Relaxed structures from a DFT study of cyclo[CH2CH2CH2CH2CHCH] adsorbed on Co(0001)

They can include metastable forms and reference structures, such as a clean host or a free molecule. Learned potentials proposed many of the starting structures, and made any amorphous part.

A slab (C6Co64H10, net moment 103.2 μB), relaxed in rev-vdW-DF2 with the first 32 atoms held:
80
Lattice="9.913 0 0 -4.9565 8.5849 0 0 0 25" pbc="T T F"
Co 0 1.431 6
Co 2.478 1.431 6
Co 4.957 1.431 6
Co 7.435 1.431 6
Co -1.239 3.577 6
Co 1.239 3.577 6
Co 3.717 3.577 6
Co 6.196 3.577 6
Co -2.478 5.723 6
Co 0 5.723 6
Co 2.478 5.723 6
Co 4.957 5.723 6
Co -3.717 7.87 6
Co -1.239 7.87 6
Co 1.239 7.87 6
Co 3.717 7.87 6
Co 1.239 0.715 8.001
Co 3.717 0.715 8.001
Co 6.196 0.715 8.001
Co 8.674 0.715 8.001
Co 0 2.862 8.001
Co 2.478 2.862 8.001
Co 4.957 2.862 8.001
Co 7.435 2.862 8.001
Co -1.239 5.008 8.001
Co 1.239 5.008 8.001
Co 3.717 5.008 8.001
Co 6.196 5.008 8.001
Co -2.478 7.154 8.001
Co 0 7.154 8.001
Co 2.478 7.154 8.001
Co 4.957 7.154 8.001
Co 4.972 1.428 10.022
Co 7.446 1.428 10.027
Co -1.223 3.57 10.043
Co 6.2 3.576 10.037
Co -2.473 5.72 10.037
Co 0.009 5.716 10.032
Co 2.487 5.719 10.03
Co 4.965 5.72 10.037
Co -3.709 7.876 10.046
Co -1.23 7.86 10.029
Co 1.249 7.866 10.033
Co 3.729 7.863 10.032
Co 0.016 1.429 10.052
Co 2.483 1.44 10.06
Co 1.255 3.562 10.06
Co 3.702 3.564 10.055
Co 3.766 0.684 11.939
Co 1.256 0.712 12.026
Co 6.213 0.709 11.97
Co 8.659 0.695 11.957
Co -0.015 2.874 12.011
Co 4.967 2.859 11.965
Co 7.422 2.859 11.964
Co -1.244 5.02 11.967
Co 1.252 5.035 11.964
Co 3.73 5.01 11.966
Co 6.201 5.011 11.982
Co -2.469 7.145 11.977
Co 0.012 7.149 11.974
Co 2.489 7.156 11.971
Co 4.96 7.152 11.979
Co 2.492 2.847 12.121
C 1.558 2.001 13.849
H -0.365 3.189 13.796
H 1.56 0.868 13.89
C 2.857 2.567 14.113
H 3.678 1.839 14.204
H 1.431 5.083 14.316
C 0.309 2.592 14.498
H 3.812 4.45 14.618
H -0.342 1.77 14.834
C 3.026 3.78 15.011
C 1.725 4.539 15.243
C 0.615 3.572 15.637
H -0.306 4.111 15.91
H 3.403 3.416 15.988
H 1.87 5.315 16.01
H 0.93 2.997 16.527

A slab (C6Co64H10, net moment 103.3 μB), relaxed in rev-vdW-DF2 with the first 32 atoms held:
80
Lattice="9.913 0 0 -4.9565 8.5849 0 0 0 25" pbc="T T F"
Co 0 1.431 6
Co 2.478 1.431 6
Co 4.957 1.431 6
Co 7.435 1.431 6
Co -1.239 3.577 6
Co 1.239 3.577 6
Co 3.717 3.577 6
Co 6.196 3.577 6
Co -2.478 5.723 6
Co 0 5.723 6
Co 2.478 5.723 6
Co 4.957 5.723 6
Co -3.717 7.87 6
Co -1.239 7.87 6
Co 1.239 7.87 6
Co 3.717 7.87 6
Co 1.239 0.715 8.001
Co 3.717 0.715 8.001
Co 6.196 0.715 8.001
Co 8.674 0.715 8.001
Co 0 2.862 8.001
Co 2.478 2.862 8.001
Co 4.957 2.862 8.001
Co 7.435 2.862 8.001
Co -1.239 5.008 8.001
Co 1.239 5.008 8.001
Co 3.717 5.008 8.001
Co 6.196 5.008 8.001
Co -2.478 7.154 8.001
Co 0 7.154 8.001
Co 2.478 7.154 8.001
Co 4.957 7.154 8.001
Co 0.009 1.43 10.033
Co 2.491 1.427 10.041
Co 7.438 1.428 10.035
Co -1.229 3.577 10.035
Co 1.245 3.575 10.034
Co 3.725 3.57 10.036
Co 6.203 3.569 10.035
Co -2.473 5.716 10.031
Co 2.488 5.717 10.035
Co 4.964 5.717 10.032
Co -3.708 7.865 10.036
Co 3.724 7.864 10.036
Co 4.963 1.418 10.052
Co 0.009 5.745 10.052
Co -1.223 7.864 10.051
Co 1.24 7.863 10.053
Co 1.223 0.714 11.972
Co 3.676 0.711 12.011
Co 6.248 0.722 11.999
Co 8.704 0.717 11.967
Co 0.006 2.861 11.98
Co 2.478 2.867 11.977
Co 4.961 2.862 11.969
Co 7.446 2.87 11.975
Co -1.229 5.004 11.965
Co 1.236 5.001 11.966
Co 3.728 4.996 11.972
Co 6.196 4.996 11.968
Co -2.488 7.13 11.964
Co 2.501 7.129 11.978
Co 4.963 7.145 11.971
Co 0.008 7.197 12.113
H 3.847 0.571 13.848
H 6.127 0.588 13.802
C 0.76 8.106 13.823
C -0.686 8.1 13.857
H -1.903 6.333 14.301
H 2.493 6.85 14.308
H 0.549 5.356 14.649
C -1.461 7.203 14.827
C 1.58 7.258 14.789
H -2.316 7.771 15.23
C 0.756 6.132 15.411
H 1.948 7.93 15.59
C -0.564 6.679 15.957
H 1.342 5.648 16.208
H -1.106 5.901 16.517
H -0.35 7.497 16.669

A slab (C6Co64H10, net moment 103.2 μB), relaxed in rev-vdW-DF2 with the first 32 atoms held:
80
Lattice="9.913 0 0 -4.9565 8.5849 0 0 0 25" pbc="T T F"
Co 0 1.431 6
Co 2.478 1.431 6
Co 4.957 1.431 6
Co 7.435 1.431 6
Co -1.239 3.577 6
Co 1.239 3.577 6
Co 3.717 3.577 6
Co 6.196 3.577 6
Co -2.478 5.723 6
Co 0 5.723 6
Co 2.478 5.723 6
Co 4.957 5.723 6
Co -3.717 7.87 6
Co -1.239 7.87 6
Co 1.239 7.87 6
Co 3.717 7.87 6
Co 1.239 0.715 8.001
Co 3.717 0.715 8.001
Co 6.196 0.715 8.001
Co 8.674 0.715 8.001
Co 0 2.862 8.001
Co 2.478 2.862 8.001
Co 4.957 2.862 8.001
Co 7.435 2.862 8.001
Co -1.239 5.008 8.001
Co 1.239 5.008 8.001
Co 3.717 5.008 8.001
Co 6.196 5.008 8.001
Co -2.478 7.154 8.001
Co 0 7.154 8.001
Co 2.478 7.154 8.001
Co 4.957 7.154 8.001
Co 0.014 1.423 10.044
Co 4.954 1.416 10.046
Co 7.443 1.425 10.035
Co -1.228 3.57 10.037
Co 1.253 3.568 10.044
Co 3.725 3.571 10.034
Co 6.204 3.569 10.038
Co -2.467 5.719 10.038
Co 0.009 5.719 10.035
Co 2.486 5.718 10.033
Co 4.968 5.716 10.027
Co -3.709 7.866 10.034
Co -1.228 7.879 10.046
Co 1.249 7.864 10.031
Co 3.726 7.865 10.033
Co 2.491 1.423 10.074
Co 1.217 0.673 12.007
Co 6.204 0.706 11.969
Co 8.67 0.708 11.975
Co 0.001 2.861 11.974
Co 2.503 2.901 12.008
Co 4.982 2.861 11.965
Co 7.448 2.856 11.977
Co -1.228 4.998 11.977
Co 1.244 5.014 11.975
Co 3.731 5.026 11.964
Co 6.203 5.003 11.975
Co -2.466 7.132 11.964
Co 2.486 7.15 11.97
Co 4.947 7.133 11.963
Co 0.011 7.15 11.969
Co 3.683 0.735 12.103
C 2.557 0.544 13.827
H 1.425 0.692 13.827
C 3.285 1.797 13.83
H 2.597 2.707 13.831
H 5.984 0.698 14.262
H -0.109 7.326 14.259
H 5 2.842 14.676
H -2.46 7.118 14.665
C 4.362 1.967 14.892
C -2.017 8.105 14.885
C 5.231 0.72 15.082
C -0.503 7.967 15.079
H 3.838 2.197 15.842
H -2.479 8.442 15.836
H 5.815 0.83 16.008
H -0.313 7.402 16.004

A slab (C6Co64H10, net moment 103.3 μB), relaxed in rev-vdW-DF2 with the first 32 atoms held:
80
Lattice="9.913 0 0 -4.9565 8.5849 0 0 0 25" pbc="T T F"
Co 0 1.431 6
Co 2.478 1.431 6
Co 4.957 1.431 6
Co 7.435 1.431 6
Co -1.239 3.577 6
Co 1.239 3.577 6
Co 3.717 3.577 6
Co 6.196 3.577 6
Co -2.478 5.723 6
Co 0 5.723 6
Co 2.478 5.723 6
Co 4.957 5.723 6
Co -3.717 7.87 6
Co -1.239 7.87 6
Co 1.239 7.87 6
Co 3.717 7.87 6
Co 1.239 0.715 8.001
Co 3.717 0.715 8.001
Co 6.196 0.715 8.001
Co 8.674 0.715 8.001
Co 0 2.862 8.001
Co 2.478 2.862 8.001
Co 4.957 2.862 8.001
Co 7.435 2.862 8.001
Co -1.239 5.008 8.001
Co 1.239 5.008 8.001
Co 3.717 5.008 8.001
Co 6.196 5.008 8.001
Co -2.478 7.154 8.001
Co 0 7.154 8.001
Co 2.478 7.154 8.001
Co 4.957 7.154 8.001
Co 0.013 1.428 10.034
Co 7.438 1.422 10.041
Co -1.233 3.574 10.032
Co 1.244 3.574 10.028
Co 3.736 3.569 10.038
Co 6.192 3.568 10.049
Co -2.472 5.72 10.037
Co 0.005 5.72 10.03
Co 2.487 5.715 10.034
Co 4.966 5.719 10.036
Co -3.712 7.863 10.033
Co 1.248 7.87 10.041
Co 3.727 7.863 10.029
Co 2.51 1.413 10.053
Co 4.966 1.42 10.063
Co -1.23 7.886 10.056
Co 2.441 2.881 11.94
Co 1.241 0.714 11.965
Co 6.22 0.704 12.014
Co 8.697 0.71 11.963
Co -0.004 2.861 11.977
Co 4.949 2.866 12.027
Co 7.46 2.874 11.96
Co -1.24 5.002 11.975
Co 1.241 5.006 11.974
Co 3.721 5.011 11.973
Co 6.199 5.007 11.982
Co -2.484 7.147 11.966
Co 0.001 7.124 11.961
Co 2.497 7.137 11.961
Co 4.96 7.147 11.976
Co 3.715 0.716 12.123
H 6.589 0.362 13.789
C 4.656 1.536 13.862
H 4.647 2.666 13.908
C 3.364 0.957 14.124
H 2.537 1.675 14.229
H -0.142 7.029 14.292
C 5.912 0.946 14.499
H -2.528 7.641 14.595
H 6.558 1.769 14.844
C -1.75 8.313 15
C -0.442 7.563 15.224
C 0.661 8.534 15.627
H 1.587 8 15.891
H 2.822 0.07 15.982
H -0.581 6.778 15.984
H 5.298 0.511 16.524

A slab (C6Co64H10, net moment 103.3 μB), relaxed in rev-vdW-DF2 with the first 32 atoms held:
80
Lattice="9.913 0 0 -4.9565 8.5849 0 0 0 25" pbc="T T F"
Co 0 1.431 6
Co 2.478 1.431 6
Co 4.957 1.431 6
Co 7.435 1.431 6
Co -1.239 3.577 6
Co 1.239 3.577 6
Co 3.717 3.577 6
Co 6.196 3.577 6
Co -2.478 5.723 6
Co 0 5.723 6
Co 2.478 5.723 6
Co 4.957 5.723 6
Co -3.717 7.87 6
Co -1.239 7.87 6
Co 1.239 7.87 6
Co 3.717 7.87 6
Co 1.239 0.715 8.001
Co 3.717 0.715 8.001
Co 6.196 0.715 8.001
Co 8.674 0.715 8.001
Co 0 2.862 8.001
Co 2.478 2.862 8.001
Co 4.957 2.862 8.001
Co 7.435 2.862 8.001
Co -1.239 5.008 8.001
Co 1.239 5.008 8.001
Co 3.717 5.008 8.001
Co 6.196 5.008 8.001
Co -2.478 7.154 8.001
Co 0 7.154 8.001
Co 2.478 7.154 8.001
Co 4.957 7.154 8.001
Co 0.008 1.424 10.036
Co 2.488 1.422 10.036
Co 4.969 1.424 10.037
Co 7.449 1.423 10.044
Co -1.23 3.571 10.034
Co 1.251 3.57 10.027
Co 3.73 3.574 10.038
Co 6.205 3.572 10.034
Co -2.466 5.716 10.027
Co 0.009 5.718 10.034
Co 2.489 5.718 10.035
Co -3.723 7.852 10.047
Co -1.23 7.864 10.033
Co 1.252 7.861 10.041
Co 4.968 5.734 10.05
Co 3.729 7.864 10.076
Co 1.271 0.71 11.965
Co 3.734 0.709 11.975
Co 6.197 0.715 11.972
Co 8.701 0.758 12.015
Co 0.014 2.879 11.965
Co 2.485 2.857 11.972
Co 4.972 2.853 11.977
Co 7.438 2.871 11.976
Co -1.233 5.004 11.974
Co 1.228 4.987 11.963
Co 3.735 4.981 11.973
Co 6.214 5.013 11.965
Co -2.471 7.139 11.962
Co -0.008 7.147 11.975
Co 2.451 7.112 12.002
Co 4.909 7.18 12.118
H 8.69 0.557 13.835
C 3.748 6.998 13.822
H 2.615 7.162 13.799
C 4.458 8.261 13.842
H -3.322 8.488 14.292
H 3.977 4.884 14.351
H 6.244 5.854 14.646
C 4.082 5.887 14.811
C -4.298 8.515 14.815
H 0.566 0.953 15.216
C 5.474 6.059 15.416
H 3.325 5.92 15.62
C -4.266 7.481 15.95
H 5.62 5.318 16.218
H -3.317 7.579 16.501
H 4.835 7.697 16.668
